Relaxed structures from a DFT study of the reaction N-Hf(C5H5)(NMe2)2* + NH3 + NH3 → N-Hf(C5H5)(NH2)(NMe2)* + HNMe2 + NH3 (co-reactant's ligand exchange; following N-H* + HfCp(NMe2)3 → N-Hf(C5H5)(NMe2)2* + HNMe2; the grafted Hf is bonded to one NH of the surface) on β-Si3N4(0001) with 6.0 NH2 and 6.0 NH per nm²

They can include metastable forms and reference structures, such as a clean host or a free molecule. Learned potentials proposed many of the starting structures, and made any amorphous part.

A slab (C9H67HfN73Si45), relaxed in r2SCAN+rVV10 with the first 60 atoms held:
195
Lattice="13.1581 0 0 -6.5791 11.3953 0 0 0 27.5" pbc="T T F"
H 10.907 0.976 6
H 6.859 1.361 6
H 1.971 1.461 6
H 4.328 4.775 6
H 0.28 5.159 6
H 8.55 5.26 6
H -2.251 8.573 6
H 6.859 8.958 6
H 1.971 9.058 6
H 4.546 1.866 6.36
H -0.657 2.727 6.36
H 9.269 3.005 6.359
H -2.033 5.664 6.36
H 5.922 6.525 6.36
H 2.689 6.803 6.359
H 4.546 9.463 6.36
H -0.657 10.323 6.36
H -3.89 10.602 6.359
N 8.772 0 7.197
Si 10.487 0.212 7.197
Si 7.731 1.379 7.197
Si 1.52 2.207 7.197
N -0.203 2.392 7.197
N 4.609 2.426 7.197
N 8.752 2.779 7.197
N 2.193 3.798 7.197
Si 3.908 4.011 7.197
Si 1.152 5.177 7.197
Si 8.099 6.006 7.197
N -1.97 6.225 7.197
N 6.376 6.191 7.197
N 2.173 6.577 7.197
N -4.386 7.597 7.197
Si -2.672 7.809 7.197
Si 7.731 8.975 7.197
Si 1.52 9.804 7.197
N -0.203 9.989 7.197
N 4.609 10.023 7.197
N -4.406 10.375 7.197
N 4.386 0 8.649
N 10.985 1.02 8.649
N 1.97 1.372 8.649
N 6.783 1.406 8.649
Si 5.059 1.591 8.649
Si -1.152 2.42 8.649
Si 9.251 3.586 8.649
N -2.193 3.799 8.649
N 4.406 4.818 8.649
N 0.203 5.205 8.649
N 8.549 5.171 8.649
Si -1.52 5.389 8.649
Si 5.427 6.218 8.649
Si 2.672 7.384 8.649
N 4.386 7.597 8.649
N -2.173 8.617 8.649
N 1.97 8.969 8.649
N 6.782 9.003 8.649
Si 5.059 9.188 8.649
Si -1.152 10.017 8.649
Si -3.908 11.183 8.649
Si 10.49 0.198 10.097
Si 7.74 1.388 10.101
Si 1.507 2.207 10.104
N -0.217 2.391 10.091
N 4.615 2.413 10.093
N 8.761 2.791 10.093
N 2.192 3.799 10.127
Si 3.912 4 10.101
Si 1.16 5.191 10.102
Si 8.084 6.007 10.101
N -1.963 6.211 10.093
N 6.359 6.192 10.095
N 2.18 6.596 10.099
N -4.388 7.598 10.131
Si -2.666 7.796 10.099
Si 7.737 8.988 10.101
Si 1.507 9.8 10.115
N -0.219 9.985 10.094
N 4.613 10.007 10.095
N -4.399 10.39 10.096
N 2.192 11.392 10.129
N 10.989 1.002 11.544
Si 5.078 1.584 11.548
Si -1.162 2.405 11.548
N 1.949 1.374 11.561
N 6.797 1.421 11.553
Si 9.249 3.602 11.553
N -2.19 3.796 11.642
N 4.408 4.8 11.555
N 0.219 5.225 11.555
N 8.53 5.174 11.555
Si -1.501 5.381 11.552
Si 5.412 6.206 11.555
Si 2.658 7.406 11.566
N -2.169 8.597 11.553
N 1.941 8.977 11.586
N 6.791 9.022 11.556
Si 5.069 9.183 11.557
Si -1.164 10.004 11.553
Si -3.913 11.201 11.557
N -2.194 11.394 11.646
N 4.381 7.596 11.656
N -0.156 2.414 12.926
N 4.571 2.454 12.926
N 8.755 2.734 12.937
N -2.022 6.243 12.93
N 6.42 6.22 12.935
N -0.168 10.033 12.938
N 4.549 10.052 12.937
N -4.393 10.317 12.945
Si 10.468 0.238 13.007
Si 7.723 1.375 13.019
Si 1.536 2.212 13.029
Si 3.901 4.024 13.021
Si 1.142 5.153 13.023
Si 8.113 6.003 13.018
N 2.18 6.521 12.955
Si -2.688 7.81 13.006
Si 7.724 8.958 13.012
Si 1.526 9.821 13.068
N 8.767 0.012 13.175
N 2.197 3.798 13.17
N 8.767 7.594 13.178
H 9.509 2.678 13.622
H -0.508 3.083 13.609
H -2.428 5.61 13.619
H 2.97 6.424 13.596
H 6.075 6.885 13.626
H 4.17 9.423 13.641
H -3.61 10.222 13.593
H -0.525 10.713 13.608
H 4.286 1.816 13.66
H 1.749 8.006 14.345
N 10.915 1.14 14.407
N 6.737 1.318 14.438
N 4.35 4.897 14.437
N 0.134 5.073 14.416
N 8.672 5.178 14.431
N -2.232 8.703 14.413
N 6.719 8.904 14.425
H 1.97 0.419 14.548
H 11.907 1.307 14.514
N 1.947 1.427 14.509
H 5.338 5.087 14.535
H -1.238 8.855 14.521
N 1.918 8.999 14.539
H 6.096 9.693 14.532
H 6.15 2.114 14.641
H 8.365 4.224 14.562
H -0.522 5.818 14.593
H 2.608 1.874 15.129
H 10.539 0.672 15.228
H 7.232 1.007 15.265
H 3.974 4.468 15.282
H 0.533 4.693 15.264
H 8.586 5.713 15.284
H -2.639 8.359 15.272
H 7.255 8.763 15.272
H 2.211 6.214 15.616
H -0.745 10.36 15.695
H 0.466 2.217 15.938
H -0.863 3.12 16.224
H 4.597 7.173 16.316
C 2.431 6.736 16.532
H 5.638 11.235 16.487
N 0.01 2.807 16.639
Hf 2.22 9.28 16.56
H 5.301 9.509 16.642
C -0.732 10.478 16.773
C 3.696 7.243 16.911
H 5.49 0.101 16.991
H 2.047 3.503 17.047
C 5.052 10.49 17.048
N 3.627 10.75 16.956
H 10.5 1.45 17.112
N 3.068 3.545 17.078
H -1.464 9.779 17.211
N 0.596 10.271 17.304
H -0.241 2.205 17.415
H 8.858 0.894 17.454
H 3.3 4.426 17.526
H 0.454 6.796 17.55
C 9.911 0.642 17.569
C 1.506 7.041 17.553
H 3.369 2.813 17.712
H 5.405 10.524 18.093
C 3.552 7.857 18.18
H 10.155 0.644 18.645
C 2.201 7.73 18.575
H 4.333 8.343 18.745
C 0.619 10.592 18.72
H 6.9 0.242 18.888
H 1.619 10.472 19.143
H -0.072 9.957 19.297
H 1.773 8.097 19.495

A slab (C9H67HfN73Si45), relaxed in r2SCAN+rVV10 with the first 60 atoms held:
195
Lattice="13.1581 0 0 -6.5791 11.3953 0 0 0 27.5" pbc="T T F"
H 10.907 0.976 6
H 6.859 1.361 6
H 1.971 1.461 6
H 4.328 4.775 6
H 0.28 5.159 6
H 8.55 5.26 6
H -2.251 8.573 6
H 6.859 8.958 6
H 1.971 9.058 6
H 4.546 1.866 6.36
H -0.657 2.727 6.36
H 9.269 3.005 6.359
H -2.033 5.664 6.36
H 5.922 6.525 6.36
H 2.689 6.803 6.359
H 4.546 9.463 6.36
H -0.657 10.323 6.36
H -3.89 10.602 6.359
N 8.772 0 7.197
Si 10.487 0.212 7.197
Si 7.731 1.379 7.197
Si 1.52 2.207 7.197
N -0.203 2.392 7.197
N 4.609 2.426 7.197
N 8.752 2.779 7.197
N 2.193 3.798 7.197
Si 3.908 4.011 7.197
Si 1.152 5.177 7.197
Si 8.099 6.006 7.197
N -1.97 6.225 7.197
N 6.376 6.191 7.197
N 2.173 6.577 7.197
N -4.386 7.597 7.197
Si -2.672 7.809 7.197
Si 7.731 8.975 7.197
Si 1.52 9.804 7.197
N -0.203 9.989 7.197
N 4.609 10.023 7.197
N -4.406 10.375 7.197
N 4.386 0 8.649
N 10.985 1.02 8.649
N 1.97 1.372 8.649
N 6.783 1.406 8.649
Si 5.059 1.591 8.649
Si -1.152 2.42 8.649
Si 9.251 3.586 8.649
N -2.193 3.799 8.649
N 4.406 4.818 8.649
N 0.203 5.205 8.649
N 8.549 5.171 8.649
Si -1.52 5.389 8.649
Si 5.427 6.218 8.649
Si 2.672 7.384 8.649
N 4.386 7.597 8.649
N -2.173 8.617 8.649
N 1.97 8.969 8.649
N 6.782 9.003 8.649
Si 5.059 9.188 8.649
Si -1.152 10.017 8.649
Si -3.908 11.183 8.649
Si 10.489 0.199 10.097
Si 7.738 1.389 10.103
Si 1.508 2.209 10.101
N -0.216 2.394 10.091
N 4.616 2.412 10.095
N 8.761 2.79 10.094
N 2.193 3.801 10.132
Si 3.915 3.997 10.101
Si 1.16 5.193 10.101
Si 8.085 6.007 10.101
N -1.962 6.211 10.094
N 6.359 6.19 10.095
N 2.178 6.597 10.1
N -4.387 7.596 10.126
Si -2.666 7.797 10.099
Si 7.736 8.987 10.101
Si 1.506 9.801 10.115
N -0.219 9.986 10.096
N 4.611 10.008 10.094
N -4.399 10.388 10.093
N 2.191 11.393 10.131
N 10.99 1.006 11.544
Si -1.161 2.407 11.55
N 6.789 9.016 11.55
N 1.956 1.377 11.554
N 6.796 1.426 11.557
Si 5.076 1.582 11.554
Si 9.249 3.6 11.555
N -2.19 3.798 11.647
N 4.411 4.798 11.557
N 0.218 5.225 11.557
N 8.531 5.172 11.555
Si -1.503 5.384 11.553
Si 5.411 6.208 11.554
Si 2.659 7.409 11.564
N -2.167 8.595 11.553
N 1.941 8.978 11.587
Si 5.07 9.185 11.556
Si -1.163 10.001 11.558
Si -3.913 11.196 11.555
N -2.194 11.391 11.647
N 4.38 7.597 11.654
N -0.151 2.423 12.928
N 4.564 2.443 12.938
N 8.755 2.738 12.944
N -2.024 6.247 12.935
N 6.414 6.221 12.937
N -0.166 10.026 12.944
N 4.553 10.057 12.933
N -4.416 10.323 12.935
Si 10.472 0.24 13.007
Si 7.723 1.376 13.023
Si 1.54 2.204 13.018
Si 3.905 4.014 13.017
Si 1.147 5.151 13.016
Si 8.108 6.008 13.01
N 2.182 6.519 12.954
Si -2.698 7.819 13.007
Si 7.713 8.957 13.017
Si 1.53 9.824 13.07
N 8.771 0.016 13.176
N 2.199 3.795 13.189
N 8.761 7.594 13.154
H 4.159 1.81 13.625
H 9.514 2.672 13.623
H -0.497 3.096 13.61
H -2.451 5.611 13.606
H 2.98 6.422 13.584
H 6.091 6.923 13.604
H 4.199 9.429 13.648
H -3.663 10.281 13.621
H -0.521 10.709 13.611
N 10.915 1.15 14.402
N 6.735 1.305 14.436
N 2.092 1.373 14.431
N 4.361 4.919 14.418
N 0.128 5.069 14.409
H 1.762 8.012 14.352
N -2.27 8.708 14.417
N 6.723 8.871 14.423
H 11.902 1.345 14.501
H 8.327 4.237 14.544
H 5.345 5.132 14.512
N 8.637 5.198 14.457
H -0.556 5.798 14.54
N 1.936 9.004 14.542
H 1.77 0.425 14.568
H 6.077 2.052 14.604
H -1.293 8.885 14.59
H 6.109 9.656 14.585
H 10.549 0.687 15.229
H 7.224 1.031 15.278
H 2.032 1.913 15.283
H 3.972 4.581 15.288
H 0.566 4.791 15.275
H 8.356 5.736 15.271
H -2.787 8.483 15.255
H 7.216 8.589 15.27
H 2.255 6.243 15.611
H -0.676 10.34 15.695
H -2.75 5.675 15.909
H -1.642 6.799 16.298
H 4.664 7.196 16.254
C 2.504 6.745 16.531
H 5.685 11.277 16.488
Hf 2.283 9.286 16.554
H 5.376 9.546 16.641
N -2.366 6.206 16.69
C -0.683 10.42 16.778
C 3.779 7.255 16.873
H 5.5 0.021 17.023
C 5.109 10.522 17.046
N 3.681 10.765 16.953
H 10.541 1.466 17.123
N 8.173 7.931 17.129
H -4.125 7.377 17.158
H -1.394 9.681 17.184
H -1.907 5.539 17.3
N 0.648 10.245 17.315
H 8.897 0.898 17.447
H -4.765 8.831 17.542
C 9.951 0.652 17.57
H 0.554 6.816 17.607
C 1.608 7.051 17.577
H 7.515 7.486 17.76
C 3.668 7.868 18.145
H 5.46 10.562 18.091
H 10.185 0.649 18.647
C 2.33 7.742 18.579
H 4.462 8.36 18.687
C 0.661 10.555 18.733
H 6.91 0.194 18.909
H 1.665 10.463 19.154
H -0.01 9.895 19.305
H 1.927 8.11 19.51

A slab (C9H67HfN73Si45), relaxed in r2SCAN+rVV10 with the first 60 atoms held:
195
Lattice="13.1581 0 0 -6.5791 11.3953 0 0 0 27.5" pbc="T T F"
H 10.907 0.976 6
H 6.859 1.361 6
H 1.971 1.461 6
H 4.328 4.775 6
H 0.28 5.159 6
H 8.55 5.26 6
H -2.251 8.573 6
H 6.859 8.958 6
H 1.971 9.058 6
H 4.546 1.866 6.36
H -0.657 2.727 6.36
H 9.269 3.005 6.359
H -2.033 5.664 6.36
H 5.922 6.525 6.36
H 2.689 6.803 6.359
H 4.546 9.463 6.36
H -0.657 10.323 6.36
H -3.89 10.602 6.359
N 8.772 0 7.197
Si 10.487 0.212 7.197
Si 7.731 1.379 7.197
Si 1.52 2.207 7.197
N -0.203 2.392 7.197
N 4.609 2.426 7.197
N 8.752 2.779 7.197
N 2.193 3.798 7.197
Si 3.908 4.011 7.197
Si 1.152 5.177 7.197
Si 8.099 6.006 7.197
N -1.97 6.225 7.197
N 6.376 6.191 7.197
N 2.173 6.577 7.197
N -4.386 7.597 7.197
Si -2.672 7.809 7.197
Si 7.731 8.975 7.197
Si 1.52 9.804 7.197
N -0.203 9.989 7.197
N 4.609 10.023 7.197
N -4.406 10.375 7.197
N 4.386 0 8.649
N 10.985 1.02 8.649
N 1.97 1.372 8.649
N 6.783 1.406 8.649
Si 5.059 1.591 8.649
Si -1.152 2.42 8.649
Si 9.251 3.586 8.649
N -2.193 3.799 8.649
N 4.406 4.818 8.649
N 0.203 5.205 8.649
N 8.549 5.171 8.649
Si -1.52 5.389 8.649
Si 5.427 6.218 8.649
Si 2.672 7.384 8.649
N 4.386 7.597 8.649
N -2.173 8.617 8.649
N 1.97 8.969 8.649
N 6.782 9.003 8.649
Si 5.059 9.188 8.649
Si -1.152 10.017 8.649
Si -3.908 11.183 8.649
Si 10.489 0.199 10.097
Si 7.738 1.389 10.103
Si 1.508 2.209 10.1
N -0.216 2.394 10.091
N 4.615 2.411 10.095
N 8.761 2.79 10.094
N 2.193 3.801 10.132
Si 3.914 3.997 10.101
Si 1.16 5.193 10.101
Si 8.084 6.007 10.101
N -1.962 6.211 10.094
N 6.358 6.19 10.095
N 2.179 6.597 10.1
N -4.387 7.596 10.128
Si -2.666 7.797 10.099
Si 7.736 8.987 10.101
Si 1.506 9.801 10.115
N -0.219 9.985 10.096
N 4.611 10.008 10.094
N -4.399 10.388 10.094
N 2.191 11.393 10.131
N 10.989 1.006 11.542
Si -1.161 2.408 11.549
N 6.788 9.016 11.55
N 1.956 1.376 11.554
N 6.795 1.426 11.557
Si 5.076 1.582 11.554
Si 9.249 3.6 11.555
N -2.19 3.799 11.646
N 4.41 4.798 11.556
N 0.218 5.225 11.557
N 8.531 5.172 11.555
Si -1.503 5.385 11.553
Si 5.41 6.208 11.554
Si 2.658 7.409 11.565
N -2.168 8.595 11.553
N 1.941 8.979 11.588
Si 5.07 9.185 11.556
Si -1.162 10.001 11.559
Si -3.913 11.195 11.555
N -2.194 11.391 11.648
N 4.379 7.597 11.655
N -0.152 2.422 12.927
N 4.563 2.443 12.937
N 8.755 2.739 12.944
N -2.026 6.247 12.935
N 6.413 6.22 12.937
N -0.165 10.025 12.946
N 4.553 10.059 12.932
N -4.416 10.322 12.936
Si 10.472 0.242 13.006
Si 7.723 1.377 13.023
Si 1.54 2.204 13.017
Si 3.904 4.014 13.016
Si 1.146 5.151 13.017
Si 8.107 6.008 13.01
N 2.18 6.52 12.956
Si -2.699 7.819 13.007
Si 7.713 8.957 13.017
Si 1.531 9.825 13.071
N 8.77 0.018 13.175
N 2.198 3.794 13.188
N 8.76 7.593 13.154
H 4.156 1.81 13.625
H 9.515 2.67 13.623
H -0.497 3.098 13.607
H -2.455 5.61 13.604
H 2.977 6.422 13.587
H 6.09 6.923 13.603
H 4.198 9.43 13.648
H -3.662 10.278 13.62
H -0.52 10.708 13.613
N 10.914 1.152 14.401
N 6.734 1.305 14.436
N 2.091 1.373 14.429
N 4.358 4.919 14.417
N 0.127 5.066 14.407
H 1.773 8.016 14.355
N -2.27 8.709 14.416
N 6.721 8.87 14.422
H 11.901 1.348 14.498
H 8.327 4.236 14.542
H 5.342 5.128 14.519
N 8.637 5.197 14.457
H -0.568 5.783 14.544
N 1.944 9.009 14.543
H 1.775 0.423 14.564
H 6.074 2.051 14.601
H -1.291 8.883 14.585
H 6.108 9.655 14.587
H 10.551 0.686 15.228
H 7.225 1.037 15.278
H 2.034 1.91 15.283
H 3.955 4.595 15.285
H 0.54 4.751 15.271
H 8.35 5.734 15.27
H -2.78 8.473 15.256
H 7.207 8.576 15.269
H 2.181 6.256 15.64
H -0.653 10.32 15.704
H -2.759 5.674 15.904
H 4.643 7.177 16.142
H -1.635 6.778 16.309
C 2.493 6.757 16.542
H 5.685 11.331 16.488
Hf 2.308 9.289 16.553
H 5.404 9.595 16.636
N -2.376 6.199 16.69
C 3.795 7.248 16.81
C -0.664 10.393 16.787
N 3.689 10.786 16.95
C 5.121 10.566 17.043
H -1.065 11.387 17.037
H 10.513 1.492 17.116
N 8.119 7.861 17.134
H -4.158 7.34 17.154
H -1.375 9.65 17.186
H -1.937 5.524 17.307
N 0.665 10.219 17.329
H 8.88 0.895 17.448
C 9.939 0.669 17.567
C 1.663 7.08 17.638
H -4.867 8.742 17.607
H 0.609 6.862 17.729
H 7.464 7.352 17.718
C 3.765 7.865 18.084
H 5.469 10.609 18.089
H 10.176 0.671 18.643
C 2.452 7.762 18.594
H 4.594 8.346 18.578
C 0.671 10.514 18.749
H 6.899 0.144 18.936
H 1.677 10.439 19.17
H 0.014 9.835 19.316
H 2.109 8.139 19.545

A slab (C9H61HfN71Si45), relaxed in r2SCAN+rVV10 with the first 60 atoms held:
187
Lattice="13.1581 0 0 -6.5791 11.3953 0 0 0 27.5" pbc="T T F"
H 10.907 0.976 6
H 6.859 1.361 6
H 1.971 1.461 6
H 4.328 4.775 6
H 0.28 5.159 6
H 8.55 5.26 6
H -2.251 8.573 6
H 6.859 8.958 6
H 1.971 9.058 6
H 4.546 1.866 6.36
H -0.657 2.727 6.36
H 9.268 3.005 6.359
H -2.033 5.664 6.36
H 5.922 6.525 6.36
H 2.69 6.803 6.359
H 4.546 9.463 6.36
H -0.657 10.323 6.36
H -3.89 10.602 6.359
N 8.772 0 7.197
Si 10.487 0.212 7.197
Si 7.731 1.378 7.197
Si 1.52 2.207 7.197
N -0.203 2.392 7.197
N 4.609 2.426 7.197
N 8.752 2.779 7.197
N 2.193 3.798 7.197
Si 3.908 4.011 7.197
Si 1.152 5.177 7.197
Si 8.099 6.006 7.197
N -1.97 6.225 7.197
N 6.376 6.19 7.197
N 2.173 6.577 7.197
N -4.386 7.597 7.197
Si -2.672 7.809 7.197
Si 7.731 8.975 7.197
Si 1.52 9.804 7.197
N -0.203 9.989 7.197
N 4.609 10.023 7.197
N -4.406 10.375 7.197
N 4.386 0 8.649
N 10.985 1.02 8.649
N 1.97 1.372 8.649
N 6.782 1.406 8.649
Si 5.059 1.591 8.649
Si -1.152 2.42 8.649
Si 9.251 3.586 8.649
N -2.193 3.798 8.649
N 4.406 4.818 8.649
N 0.203 5.205 8.649
N 8.549 5.171 8.649
Si -1.52 5.39 8.649
Si 5.427 6.218 8.649
Si 2.672 7.384 8.649
N 4.386 7.597 8.649
N -2.173 8.617 8.649
N 1.97 8.969 8.649
N 6.782 9.003 8.649
Si 5.059 9.188 8.649
Si -1.152 10.017 8.649
Si -3.908 11.183 8.649
Si 10.492 0.199 10.101
Si 7.74 1.385 10.1
Si 1.505 2.209 10.101
N -0.22 2.392 10.097
N 4.617 2.415 10.094
N 8.763 2.788 10.092
N 2.192 3.8 10.131
Si 3.913 3.998 10.101
Si 1.158 5.191 10.102
Si 8.085 6.006 10.101
N -1.962 6.21 10.097
N 6.36 6.191 10.095
N 2.181 6.593 10.098
N -4.386 7.597 10.129
Si -2.664 7.797 10.099
Si 7.738 8.987 10.098
Si 1.507 9.798 10.117
N -0.217 9.987 10.094
N 4.614 10.007 10.097
N -4.4 10.389 10.091
N 2.194 11.39 10.132
N 6.796 1.417 11.548
N -2.166 8.602 11.548
N 6.791 9.015 11.549
Si -3.911 11.201 11.55
N 4.384 0.004 11.64
N 10.99 0.998 11.557
N 1.954 1.377 11.553
Si 5.08 1.588 11.554
Si -1.163 2.405 11.561
Si 9.245 3.596 11.554
N 4.411 4.801 11.555
N 0.216 5.22 11.558
N 8.532 5.171 11.552
Si -1.505 5.386 11.562
Si 5.415 6.206 11.555
Si 2.663 7.402 11.564
N 1.936 8.967 11.588
Si 5.073 9.184 11.558
Si -1.164 10.011 11.552
N -2.193 3.797 11.657
N 4.384 7.597 11.658
N -0.152 2.414 12.94
N 4.58 2.454 12.94
N 8.74 2.724 12.934
N 6.42 6.212 12.937
N -2.013 6.259 12.946
N 2.194 6.505 12.948
N -0.176 10.039 12.941
N 4.558 10.051 12.946
N -4.406 10.323 12.926
Si 10.461 0.229 13.018
Si 7.717 1.356 13.017
Si 1.542 2.201 13.02
Si 3.906 4.018 13.016
Si 1.15 5.146 13.015
Si 8.115 6 13.013
Si -2.689 7.831 13.007
Si 7.734 8.956 13
Si 1.514 9.795 13.078
N 2.202 3.79 13.181
N 8.77 7.588 13.165
N 2.186 11.387 13.181
H 4.184 1.82 13.632
H 9.495 2.684 13.618
H -0.486 3.096 13.621
H -2.448 5.628 13.621
H 2.98 6.401 13.592
H 6.095 6.905 13.61
H 4.151 9.416 13.63
H -3.647 10.263 13.606
H -0.505 10.752 13.593
H 1.836 7.94 14.303
N 10.89 1.143 14.415
N 6.738 1.255 14.425
N 2.106 1.371 14.428
N 4.341 4.931 14.427
N 0.142 5.068 14.416
N 8.675 5.172 14.425
N -2.291 8.786 14.388
N 6.733 8.894 14.4
H -0.537 5.809 14.514
N 1.906 8.941 14.527
H -1.331 9.091 14.467
H 6.083 9.658 14.504
H 1.799 0.417 14.557
H 11.85 1.389 14.601
H 8.361 4.221 14.556
H 5.327 5.113 14.557
H 6.101 1.992 14.675
H 7.183 0.802 15.215
H 10.342 0.985 15.245
H 2.027 1.904 15.283
H 3.919 4.581 15.277
H 0.657 4.937 15.276
H 8.591 5.706 15.279
H -2.657 8.452 15.267
H 7.215 8.706 15.269
H 4.744 7.839 15.568
H -0.319 7.929 15.726
H 4.893 10.499 15.986
C 4.472 8.356 16.476
Hf 2.153 9.186 16.559
H -0.554 6.468 16.683
C -0.34 7.544 16.744
C 4.558 9.757 16.697
H 5.922 0.461 16.923
H -0.617 10.101 16.884
N 1.289 11.014 17.014
H 7.899 1.732 17.053
H 9.481 0.963 17.198
H -1.188 8.006 17.275
C -0.135 10.976 17.324
N 0.92 7.786 17.422
C 8.432 0.868 17.48
C 3.95 7.768 17.647
H 3.738 6.718 17.781
C 4.102 10.018 18.01
H -0.32 10.951 18.409
H 0.782 5.965 18.481
H 4.045 10.983 18.486
H 8.371 0.967 18.576
C 3.722 8.795 18.594
C 0.927 7.041 18.663
H 1.857 7.168 19.21
H 0.106 7.361 19.323
H 3.321 8.677 19.589

A slab (C7H57HfN71Si45), relaxed in r2SCAN+rVV10 with the first 60 atoms held:
181
Lattice="13.1581 0 0 -6.5791 11.3953 0 0 0 27.5" pbc="T T F"
H 10.907 0.976 6
H 6.859 1.361 6
H 1.971 1.461 6
H 4.328 4.775 6
H 0.28 5.159 6
H 8.55 5.26 6
H -2.251 8.573 6
H 6.859 8.958 6
H 1.971 9.058 6
H 4.546 1.866 6.36
H -0.657 2.727 6.36
H 9.269 3.005 6.359
H -2.033 5.664 6.36
H 5.922 6.525 6.36
H 2.689 6.803 6.359
H 4.546 9.463 6.36
H -0.657 10.323 6.36
H -3.89 10.602 6.359
N 8.772 0 7.197
Si 10.487 0.212 7.197
Si 7.731 1.379 7.197
Si 1.52 2.207 7.197
N -0.203 2.392 7.197
N 4.609 2.426 7.197
N 8.752 2.779 7.197
N 2.193 3.798 7.197
Si 3.908 4.011 7.197
Si 1.152 5.177 7.197
Si 8.099 6.006 7.197
N -1.97 6.225 7.197
N 6.376 6.191 7.197
N 2.173 6.577 7.197
N -4.386 7.597 7.197
Si -2.672 7.809 7.197
Si 7.731 8.975 7.197
Si 1.52 9.804 7.197
N -0.203 9.989 7.197
N 4.609 10.023 7.197
N -4.406 10.375 7.197
N 4.386 0 8.649
N 10.985 1.02 8.649
N 1.97 1.372 8.649
N 6.783 1.406 8.649
Si 5.059 1.591 8.649
Si -1.152 2.42 8.649
Si 9.251 3.586 8.649
N -2.193 3.799 8.649
N 4.406 4.818 8.649
N 0.203 5.205 8.649
N 8.549 5.171 8.649
Si -1.52 5.389 8.649
Si 5.427 6.218 8.649
Si 2.672 7.384 8.649
N 4.386 7.597 8.649
N -2.173 8.617 8.649
N 1.97 8.969 8.649
N 6.782 9.003 8.649
Si 5.059 9.188 8.649
Si -1.152 10.017 8.649
Si -3.908 11.183 8.649
Si 10.493 0.199 10.102
Si 7.739 1.386 10.101
Si 1.505 2.208 10.103
N -0.22 2.393 10.095
N 4.617 2.412 10.095
N 8.76 2.79 10.092
N 2.193 3.799 10.133
Si 3.915 3.997 10.102
Si 1.161 5.19 10.101
Si 8.085 6.009 10.099
N -1.961 6.211 10.095
N 6.36 6.19 10.094
N 2.182 6.591 10.095
N -4.385 7.598 10.129
Si -2.664 7.798 10.101
Si 7.738 8.987 10.102
Si 1.506 9.801 10.109
N -0.219 9.988 10.093
N 4.618 10.009 10.096
N -4.4 10.389 10.094
N 2.195 11.392 10.129
Si 9.244 3.605 11.547
N 4.382 0 11.643
N 10.991 1.001 11.556
N 1.948 1.374 11.557
N 6.797 1.417 11.553
Si 5.079 1.583 11.555
Si -1.165 2.406 11.556
N 4.414 4.798 11.558
N 0.218 5.22 11.557
N 8.536 5.18 11.552
Si -1.504 5.385 11.555
Si 5.416 6.206 11.555
Si 2.667 7.405 11.556
N -2.168 8.599 11.555
N 1.944 8.972 11.569
N 6.796 9.012 11.558
Si 5.076 9.185 11.558
Si -1.164 10.008 11.553
Si -3.913 11.197 11.556
N 10.964 3.798 11.652
N 4.387 7.597 11.652
N -0.156 2.434 12.94
N 4.573 2.445 12.94
N 8.73 2.736 12.924
N -2.02 6.249 12.936
N 6.422 6.216 12.937
N 2.198 6.502 12.937
N -0.164 10.034 12.932
N 4.572 10.058 12.938
N -4.408 10.321 12.938
Si 10.47 0.227 13.024
Si 7.717 1.359 13.024
Si 1.539 2.201 13.022
Si 3.906 4.012 13.018
Si 1.151 5.15 13.014
Si 8.117 6.008 13.014
Si -2.681 7.825 13.017
Si 7.722 8.959 13.024
Si 1.528 9.805 13.053
N 8.772 0.002 13.175
N 2.2 3.79 13.188
N -4.384 7.595 13.185
H 4.179 1.811 13.634
H -0.465 3.159 13.589
H -2.432 5.615 13.619
H 2.984 6.417 13.582
H 6.091 6.906 13.612
H -3.657 10.288 13.627
H -0.518 10.697 13.62
H 9.431 2.807 13.652
H 4.23 9.434 13.665
H 1.791 7.944 14.258
N 6.771 1.284 14.45
N 2.093 1.369 14.433
N 4.356 4.911 14.43
N 0.136 5.083 14.414
N 8.662 5.17 14.433
N -2.224 8.722 14.421
N 6.731 8.866 14.435
N 10.965 1.011 14.477
H 11.846 1.505 14.483
H 5.339 5.131 14.518
H -0.527 5.835 14.536
H -1.24 8.925 14.528
N 1.942 8.934 14.468
H 1.759 0.426 14.571
H 8.256 4.261 14.606
H 6.054 9.586 14.637
H 6.109 2.001 14.694
H 10.275 1.435 15.078
H 7.19 0.804 15.239
H 2.017 1.911 15.283
H 3.996 4.518 15.29
H 0.612 4.862 15.278
H 8.629 5.739 15.269
H -2.641 8.407 15.285
H 7.219 8.58 15.272
H 2.488 6.212 15.798
H 4.477 10.9 15.9
Hf 2.379 9.313 16.434
H -0.545 9.685 16.506
H 5.683 0.009 16.636
N 4.21 10.158 16.553
C 2.409 6.794 16.703
H 0.212 7.103 16.922
N 1.133 10.865 16.976
H 4.997 9.926 17.142
C -0.289 10.591 17.062
H 4.538 7.095 17.252
C 1.213 7.277 17.291
H 7.531 1.538 17.388
C 3.494 7.264 17.472
C 8.064 0.644 17.749
H 9.136 0.832 17.682
H -0.618 10.449 18.105
C 1.564 8.042 18.43
C 2.975 8.038 18.536
H 7.803 0.53 18.813
H 0.878 8.552 19.09
H 3.552 8.556 19.288
